Relaxed structures: Cmcm ScGe2(010) on P6/mmm AlB2(10-12)

5 cells of ScGe2(010) on 4 of AlB2(10-12), with [201] along [5-4-1-3]; the film is strained by +0.8% and −0.7% in the plane and +0.1% along its normal. The learned potential PET-MAD placed the film on the substrate, for up to three pairs of terminations. DFT then relaxed up to 6 Å on each side of the interface, with the rest of the substrate held and the rest of the film rigid, and the same atoms of each slab alone.

The interface (32 Al, 64 B, 40 Ge and 20 Sc atoms), relaxed in r2SCAN+rVV10:
156
Lattice="5.9766 6.1195 0 -5.9766 6.1195 0 0 0 38.4" pbc="T T F"
Al -0.002 0.744 6.795
Al -2.991 6.864 6.795
Al -0.002 6.864 6.795
Al 2.986 6.864 6.795
B -2.993 4.585 7.431
B -0.005 4.585 7.431
B 2.984 4.585 7.431
B -0.005 10.704 7.431
B -4.486 5.321 7.732
B -1.498 5.321 7.732
B 1.49 5.322 7.732
B 4.479 5.322 7.732
Al -1.503 3.047 7.915
Al 1.485 3.047 7.915
Al -1.503 9.166 7.915
Al 1.485 9.166 7.915
B -4.481 6.859 8.609
B -1.493 6.859 8.609
B 1.496 6.859 8.609
B 4.484 6.859 8.609
B 0.001 1.444 9.086
B -2.988 7.564 9.086
B 0 7.564 9.086
B 2.989 7.564 9.086
Al -2.99 5.212 9.565
Al -0.001 5.212 9.565
Al 2.987 5.212 9.565
Al -0.001 11.331 9.565
B 0.002 2.881 10.036
B -2.987 9 10.036
B 0.002 9 10.036
B 2.99 9 10.036
B -1.493 3.603 10.497
B 1.495 3.603 10.497
B -1.493 9.723 10.497
B 1.495 9.723 10.497
Al -4.485 7.424 10.913
Al -1.497 7.424 10.913
Al 1.491 7.424 10.913
Al 4.48 7.424 10.913
B -4.481 5.087 11.374
B -1.493 5.087 11.374
B 1.495 5.087 11.374
B 4.484 5.087 11.374
B -2.988 5.813 11.839
B 0 5.813 11.839
B 2.988 5.813 11.839
B 0 11.933 11.839
Al -2.988 3.483 12.3
Al 0 3.483 12.3
Al 2.988 3.483 12.3
Al 0 9.603 12.3
B 0.004 1.149 12.759
B -2.982 7.263 12.762
B 0.002 7.259 12.762
B 2.989 7.258 12.764
B -1.496 1.878 13.215
B 1.503 1.892 13.199
B -1.487 8 13.214
B 1.494 7.992 13.226
Al -4.473 5.681 13.7
Al -1.487 5.662 13.691
Al 1.5 5.671 13.711
Al 4.481 5.689 13.707
B -1.498 3.353 14.102
B 1.499 3.357 14.105
B -1.484 9.473 14.103
B 1.496 9.465 14.115
B -2.99 4.094 14.538
B 0.002 4.083 14.533
B 2.999 4.109 14.535
B 0.008 10.222 14.548
Al 0.005 1.72 15.092
Al -2.965 7.816 15.083
Al 0.012 7.78 15.078
Al 2.983 7.805 15.124
B 0 5.524 15.495
B 3.01 5.547 15.501
B -2.991 5.552 15.463
B 0.006 11.693 15.491
B -1.499 6.22 16.004
B -4.471 6.272 16.021
B 1.502 6.184 16.062
B 4.497 6.251 16.056
Al -1.564 3.953 16.441
Al -1.428 10.047 16.396
Al 1.488 10.121 16.448
Al 1.594 3.956 16.487
B 1.52 1.733 16.748
B -1.472 1.748 16.787
B -1.511 7.72 16.856
B 1.489 7.722 16.892
B -0.009 8.472 17.144
B 0.033 2.483 17.233
B -2.955 8.582 17.17
B 2.973 8.55 17.232
Sc -0.023 5.832 18.131
Sc -3.603 6.684 18.686
Sc -1.36 1.543 19.086
Sc 3.5 4.065 19.121
Sc 1.254 8.957 19.073
Ge -2.327 4.223 19.294
Ge 1.024 2.995 19.369
Ge -0.021 11.448 19.583
Ge 2.278 6.46 19.734
Ge -1.212 7.772 19.747
Ge -0.668 3.54 21.125
Ge -4.14 4.753 21.164
Ge -3.094 8.367 21.283
Ge 4.133 5.897 21.417
Ge 0.565 7.139 21.459
Sc 0.536 1.057 21.938
Sc 2.975 8.423 21.947
Sc 1.701 4.675 21.98
Sc -1.833 5.934 22
Sc -0.615 9.607 21.952
Ge 1.148 2.861 24.12
Ge -2.438 4.085 24.12
Ge 2.343 6.533 24.12
Ge -1.243 7.757 24.12
Ge -0.047 11.428 24.12
Ge -1.244 1.636 24.16
Ge 3.537 4.084 24.16
Ge -0.049 5.308 24.16
Ge -3.635 6.532 24.16
Ge 1.147 8.979 24.16
Sc -0.648 3.472 26.346
Sc -4.234 4.696 26.346
Sc 4.133 5.92 26.346
Sc 0.547 7.144 26.346
Sc -3.039 8.368 26.346
Ge 0.547 1.025 27.04
Ge 1.742 4.697 27.04
Ge -1.843 5.921 27.04
Ge 2.938 8.369 27.04
Ge -0.648 9.593 27.04
Ge -1.245 1.636 28.754
Ge 3.536 4.084 28.754
Ge -0.05 5.308 28.754
Ge -3.636 6.532 28.754
Ge 1.146 8.98 28.754
Sc 1.144 2.86 29.34
Sc -2.442 4.084 29.34
Sc 2.339 6.532 29.34
Sc -1.247 7.756 29.34
Sc -0.051 11.427 29.34
Ge 0.554 1.029 31.607
Ge -0.65 3.475 31.611
Ge -4.236 4.699 31.611
Ge 1.749 4.701 31.607
Ge -1.837 5.925 31.607
Ge 4.131 5.923 31.611
Ge 0.545 7.147 31.611
Ge -3.041 8.371 31.611
Ge 2.944 8.372 31.607
Ge -0.641 9.596 31.607

The strained slab of Cmcm ScGe2(010) alone (40 Ge and 20 Sc atoms), relaxed in r2SCAN+rVV10:
60
Lattice="5.9766 6.1195 0 -5.9766 6.1195 0 0 0 25.6" pbc="T T F"
Sc -1.232 1.548 6.63
Sc 3.55 3.996 6.63
Sc -0.036 5.22 6.63
Sc -3.622 6.444 6.63
Sc 1.159 8.892 6.63
Ge 1.159 2.772 6.913
Ge -2.427 3.996 6.913
Ge 2.354 6.444 6.913
Ge -1.231 7.668 6.913
Ge -0.036 11.339 6.913
Ge -0.634 3.384 8.761
Ge -4.219 4.608 8.761
Ge 4.148 5.832 8.761
Ge 0.562 7.055 8.76
Ge -3.024 8.279 8.761
Sc 0.562 0.936 9.369
Sc 1.757 4.607 9.369
Sc -1.829 5.832 9.369
Sc 2.952 8.279 9.369
Sc -0.634 9.503 9.369
Ge 1.162 2.772 11.526
Ge -2.424 3.996 11.526
Ge 2.357 6.444 11.526
Ge -1.229 7.668 11.526
Ge -0.033 11.339 11.526
Ge -1.23 1.547 11.565
Ge 3.551 3.995 11.565
Ge -0.035 5.219 11.565
Ge -3.621 6.443 11.565
Ge 1.161 8.89 11.565
Sc -0.634 3.383 13.752
Sc -4.22 4.607 13.752
Sc 4.147 5.831 13.752
Sc 0.561 7.055 13.752
Sc -3.025 8.279 13.752
Ge 0.561 0.936 14.445
Ge 1.757 4.608 14.445
Ge -1.829 5.832 14.445
Ge 2.952 8.28 14.445
Ge -0.634 9.504 14.445
Ge -1.231 1.547 16.159
Ge 3.55 3.995 16.159
Ge -0.036 5.219 16.159
Ge -3.622 6.443 16.159
Ge 1.16 8.891 16.159
Sc 1.158 2.771 16.746
Sc -2.428 3.995 16.746
Sc 2.353 6.443 16.746
Sc -1.233 7.667 16.746
Sc -0.037 11.338 16.746
Ge 0.568 0.94 19.012
Ge -0.636 3.386 19.017
Ge -4.222 4.61 19.017
Ge 1.763 4.612 19.012
Ge -1.823 5.836 19.012
Ge 4.145 5.834 19.017
Ge 0.559 7.058 19.017
Ge -3.027 8.282 19.017
Ge 2.958 8.283 19.012
Ge -0.627 9.507 19.012

The interface (32 Al, 64 B, 40 Ge and 20 Sc atoms), relaxed in r2SCAN+rVV10:
156
Lattice="5.9766 6.1195 0 -5.9766 6.1195 0 0 0 38.4" pbc="T T F"
B -2.992 4.575 6.933
B -0.004 4.575 6.933
B 2.984 4.575 6.933
B -0.004 10.694 6.933
B -4.486 5.336 7.183
B -1.497 5.336 7.183
B 1.491 5.336 7.183
B 4.479 5.336 7.183
Al -1.498 3.091 7.616
Al 1.49 3.091 7.616
Al -1.498 9.21 7.616
Al 1.49 9.21 7.616
B -4.485 6.888 8.044
B -1.497 6.888 8.044
B 1.491 6.888 8.044
B 4.48 6.888 8.044
B -0.002 1.443 8.547
B -2.991 7.562 8.547
B -0.002 7.562 8.547
B 2.986 7.562 8.547
Al -2.99 5.315 9.009
Al -0.002 5.315 9.009
Al 2.986 5.315 9.009
Al -0.002 11.434 9.009
B 0.001 2.863 9.536
B -2.987 8.983 9.536
B 0.001 8.983 9.536
B 2.989 8.983 9.536
B -1.494 3.596 9.976
B 1.494 3.596 9.976
B -1.494 9.716 9.976
B 1.494 9.716 9.976
Al -4.485 7.416 10.375
Al -1.496 7.416 10.375
Al 1.492 7.416 10.375
Al 4.48 7.416 10.375
B -4.48 5.085 10.834
B -1.492 5.085 10.834
B 1.497 5.085 10.834
B 4.485 5.085 10.834
B -2.987 5.811 11.315
B 0.001 5.811 11.315
B 2.99 5.811 11.315
B 0.001 11.93 11.315
Al -2.988 3.483 11.764
Al 0 3.483 11.764
Al 2.988 3.483 11.764
Al 0 9.603 11.764
B 0 1.153 12.225
B -2.988 7.273 12.225
B 0 7.273 12.225
B 2.988 7.273 12.225
B -1.495 1.891 12.675
B 1.497 1.877 12.684
B -1.496 8.009 12.676
B 1.498 7.998 12.677
Al -1.493 5.655 13.148
Al -4.483 5.636 13.171
Al 1.494 5.634 13.169
Al 4.49 5.652 13.15
B 1.497 3.343 13.604
B -1.497 3.364 13.588
B -1.497 9.48 13.597
B 1.493 9.465 13.601
B -2.993 4.083 14.05
B 0.006 4.083 14.023
B 0.005 10.201 14.028
B 2.985 4.08 14.056
Al 0.021 1.822 14.504
Al -2.985 7.909 14.53
Al 0.015 7.944 14.511
Al 2.99 7.919 14.514
B -2.986 5.516 15.021
B 0.009 5.512 14.983
B 2.995 5.521 15.014
B 0.009 11.634 14.986
B -4.484 6.289 15.43
B -1.48 6.294 15.362
B 1.494 6.297 15.41
B 4.499 6.304 15.357
Al -1.485 3.933 16.069
Al -1.48 10.043 16.093
B -1.461 1.667 16.214
B -1.463 7.763 16.235
B 1.507 1.686 16.3
B 1.513 7.813 16.274
Al 1.611 3.939 16.397
Al 1.583 10.067 16.393
B -0.006 2.433 16.805
B -2.93 8.448 16.843
B -0.005 8.538 16.801
B 3.044 8.46 16.824
Al -0.039 0.242 17.174
Al -0.005 6.33 17.158
Al 2.932 6.292 17.244
Al -3.065 6.301 17.306
Ge -0.245 3.019 18.908
Ge -0.242 9.142 18.898
Ge -4.005 4.407 18.999
Ge 1.953 4.458 19.037
Ge 4.5 5.393 19.047
Ge -1.431 5.458 19.069
Ge 3.239 8.203 19.05
Ge -2.71 8.29 19.054
Ge -4.94 6.791 19.403
Ge 1.011 6.863 19.389
Sc -2.083 3.746 21.177
Sc -0.935 7.42 21.227
Sc 1.49 2.563 21.268
Sc 2.742 6.173 21.307
Sc 0.276 11.045 21.274
Ge -0.883 1.307 22.019
Ge 0.294 4.974 22.018
Ge -3.302 6.186 22.008
Ge 1.494 8.634 22.01
Ge -2.093 9.843 22.028
Ge 2.094 4.361 23.678
Ge -1.492 5.585 23.678
Ge -5.078 6.809 23.678
Ge 3.289 8.033 23.678
Ge -0.297 9.257 23.678
Sc -0.297 3.138 24.372
Sc -3.883 4.362 24.372
Sc 4.485 5.586 24.372
Sc 0.899 6.81 24.372
Sc -2.687 8.034 24.372
Ge -0.892 1.301 26.558
Ge 1.498 2.524 26.598
Ge -2.088 3.748 26.598
Ge 0.304 4.973 26.558
Ge -3.282 6.197 26.558
Ge 2.693 6.196 26.598
Ge -0.893 7.42 26.598
Ge 1.499 8.645 26.558
Ge -2.087 9.869 26.558
Ge 0.302 11.091 26.598
Sc 2.089 4.355 28.75
Sc -1.497 5.579 28.75
Sc -5.083 6.803 28.75
Sc 3.284 8.027 28.75
Sc -0.302 9.251 28.75
Ge -0.302 3.133 29.48
Ge -3.887 4.357 29.48
Ge 4.48 5.581 29.48
Ge 0.894 6.805 29.48
Ge -2.692 8.029 29.48
Ge 1.49 2.526 31.312
Ge -2.096 3.749 31.312
Ge 2.685 6.197 31.312
Ge -0.901 7.421 31.312
Ge 0.294 11.093 31.312
Sc -0.9 1.302 31.534
Sc 0.295 4.974 31.534
Sc -3.291 6.197 31.534
Sc 1.49 8.645 31.534
Sc -2.096 9.869 31.534

The strained slab of Cmcm ScGe2(010) alone (40 Ge and 20 Sc atoms), relaxed in r2SCAN+rVV10:
60
Lattice="5.9766 6.1195 0 -5.9766 6.1195 0 0 0 25.6" pbc="T T F"
Ge 2.16 4.357 6.628
Ge -1.427 5.582 6.624
Ge -5.015 6.802 6.63
Ge 3.353 8.026 6.632
Ge -0.231 9.255 6.634
Ge -0.233 3.134 6.65
Ge -3.822 4.36 6.658
Ge 4.55 5.581 6.663
Ge 0.967 6.803 6.659
Ge -2.62 8.027 6.652
Sc 1.561 2.52 8.809
Sc -2.026 3.745 8.81
Sc 2.757 6.192 8.816
Sc -0.829 7.416 8.811
Sc 0.365 11.088 8.818
Ge -0.829 1.298 9.446
Ge 0.366 4.968 9.444
Ge -3.22 6.193 9.445
Ge 1.561 8.64 9.445
Ge -2.025 9.863 9.446
Ge 2.159 4.356 11.157
Ge -1.427 5.58 11.157
Ge -5.013 6.804 11.157
Ge 3.354 8.028 11.157
Ge -0.232 9.252 11.157
Sc -0.232 3.133 11.851
Sc -3.817 4.357 11.851
Sc 4.55 5.581 11.851
Sc 0.964 6.805 11.851
Sc -2.622 8.029 11.851
Ge -0.826 1.296 14.037
Ge 0.369 4.968 14.037
Ge -3.217 6.192 14.037
Ge 1.564 8.64 14.037
Ge -2.022 9.864 14.037
Ge 1.563 2.519 14.077
Ge -2.023 3.743 14.077
Ge 2.758 6.191 14.077
Ge -0.828 7.415 14.077
Ge 0.368 11.087 14.077
Sc 2.154 4.351 16.229
Sc -1.432 5.574 16.229
Sc -5.018 6.798 16.229
Sc 3.349 8.022 16.229
Sc -0.237 9.246 16.229
Ge -0.236 3.128 16.958
Ge -3.822 4.352 16.958
Ge 4.545 5.576 16.958
Ge 0.959 6.8 16.958
Ge -2.627 8.024 16.958
Ge 1.555 2.521 18.791
Ge -2.031 3.745 18.791
Ge 2.75 6.192 18.791
Ge -0.836 7.416 18.791
Ge 0.359 11.088 18.791
Sc -0.835 1.297 19.012
Sc 0.36 4.969 19.012
Sc -3.226 6.193 19.012
Sc 1.555 8.64 19.012
Sc -2.031 9.864 19.012

The interface (32 Al, 64 B, 40 Ge and 20 Sc atoms), relaxed in r2SCAN+rVV10:
156
Lattice="5.9766 6.1195 0 -5.9766 6.1195 0 0 0 38.4" pbc="T T F"
B -2.992 4.575 6.769
B -0.004 4.575 6.769
B 2.984 4.575 6.769
B -0.004 10.694 6.769
B -4.486 5.336 7.019
B -1.497 5.336 7.019
B 1.491 5.336 7.019
B 4.479 5.336 7.019
Al -1.498 3.091 7.452
Al 1.49 3.091 7.452
Al -1.498 9.21 7.452
Al 1.49 9.21 7.452
B -4.485 6.888 7.88
B -1.497 6.888 7.88
B 1.491 6.888 7.88
B 4.48 6.888 7.88
B -0.002 1.443 8.383
B -2.991 7.562 8.383
B -0.002 7.562 8.383
B 2.986 7.562 8.383
Al -2.99 5.315 8.845
Al -0.002 5.315 8.845
Al 2.986 5.315 8.845
Al -0.002 11.434 8.845
B 0.001 2.863 9.372
B -2.987 8.983 9.372
B 0.001 8.983 9.372
B 2.989 8.983 9.372
B -1.494 3.596 9.812
B 1.494 3.596 9.812
B -1.494 9.716 9.812
B 1.494 9.716 9.812
Al -4.485 7.416 10.211
Al -1.496 7.416 10.211
Al 1.492 7.416 10.211
Al 4.48 7.416 10.211
B -4.48 5.085 10.67
B -1.492 5.085 10.67
B 1.497 5.085 10.67
B 4.485 5.085 10.67
B -2.987 5.811 11.152
B 0.001 5.811 11.152
B 2.99 5.811 11.152
B 0.001 11.93 11.152
Al -2.988 3.483 11.601
Al 0 3.483 11.601
Al 2.988 3.483 11.601
Al 0 9.603 11.601
B 0 1.153 12.061
B -2.988 7.273 12.061
B 0 7.273 12.061
B 2.988 7.273 12.061
B -1.496 1.875 12.51
B 1.494 1.883 12.495
B -1.492 7.994 12.522
B 1.496 7.987 12.541
Al -1.47 5.625 13.046
Al -4.476 5.66 12.992
Al 1.481 5.655 13.039
Al 4.477 5.704 12.982
B 1.495 3.366 13.396
B -1.487 9.491 13.403
B 1.492 9.469 13.445
B -1.497 3.341 13.456
B -2.993 4.052 13.94
B 0.008 4.051 13.92
B 2.994 4.092 13.863
B 0.008 10.201 13.868
Al -3.003 7.954 14.324
Al 0.034 7.904 14.404
Al -0.043 1.868 14.47
Al 3.024 7.912 14.461
B 0.022 5.517 14.829
B 3.01 5.539 14.809
B -2.975 5.577 14.769
B 0.012 11.666 14.793
B -4.485 6.361 15.144
B -1.463 6.319 15.213
B 4.509 6.295 15.21
B 1.506 6.243 15.281
Al -1.448 10.089 15.777
Al 1.722 9.967 16.03
B 1.484 1.667 16.137
B -1.487 7.847 16.129
B -1.477 1.523 16.316
B 1.475 7.702 16.259
B -3.001 8.525 16.504
Al 1.369 3.867 16.583
B -0.001 8.538 16.701
B 2.98 8.28 16.77
B -0.004 2.156 16.891
Al -2.945 6.306 16.858
Al -0.091 6.21 17.045
Al -5.648 5.923 17.076
Al 3.05 6.007 17.097
Al -1.654 3.677 17.309
Sc -2.002 9.326 18.607
Sc 1.453 8.211 18.835
Sc 4.978 7.096 19.1
Sc 0.275 4.436 19.177
Sc -3.355 5.646 19.413
Ge 1.526 2.03 19.634
Ge 2.663 5.702 19.679
Ge -0.917 6.93 19.678
Ge 0.241 10.615 19.687
Ge -2.154 3.272 19.898
Ge 4.453 5.104 21.35
Ge 0.888 6.355 21.402
Ge -2.716 7.587 21.434
Ge -0.267 2.653 21.451
Ge 2.008 9.976 21.576
Sc 2.103 3.901 22.085
Sc -1.49 5.115 22.099
Sc -5.125 6.333 22.085
Sc 3.27 7.531 22.096
Sc -0.352 8.758 22.08
Ge 1.489 2.041 24.25
Ge -2.097 3.265 24.25
Ge 2.684 5.713 24.25
Ge -0.902 6.937 24.25
Ge 0.294 10.609 24.25
Ge 0.292 4.488 24.289
Ge -3.294 5.712 24.289
Ge 5.074 6.936 24.289
Ge 1.488 8.16 24.289
Ge -2.098 9.384 24.289
Sc -0.307 2.653 26.476
Sc 4.474 5.1 26.476
Sc 0.888 6.324 26.476
Sc -2.698 7.548 26.476
Sc 2.083 9.996 26.476
Ge 2.083 3.877 27.169
Ge -1.503 5.101 27.169
Ge -5.089 6.325 27.169
Ge 3.279 7.549 27.169
Ge -0.307 8.773 27.169
Ge 0.291 4.488 28.883
Ge -3.295 5.712 28.883
Ge 5.072 6.936 28.883
Ge 1.486 8.16 28.883
Ge -2.099 9.384 28.883
Sc 1.485 2.04 29.47
Sc -2.101 3.264 29.47
Sc 2.68 5.712 29.47
Sc -0.906 6.936 29.47
Sc 0.289 10.608 29.47
Ge -0.309 2.655 31.741
Ge 2.09 3.881 31.736
Ge -1.496 5.105 31.736
Ge 4.472 5.103 31.741
Ge -5.082 6.329 31.736
Ge 0.886 6.327 31.741
Ge -2.7 7.551 31.741
Ge 3.285 7.553 31.736
Ge -0.301 8.777 31.736
Ge 2.081 9.999 31.741
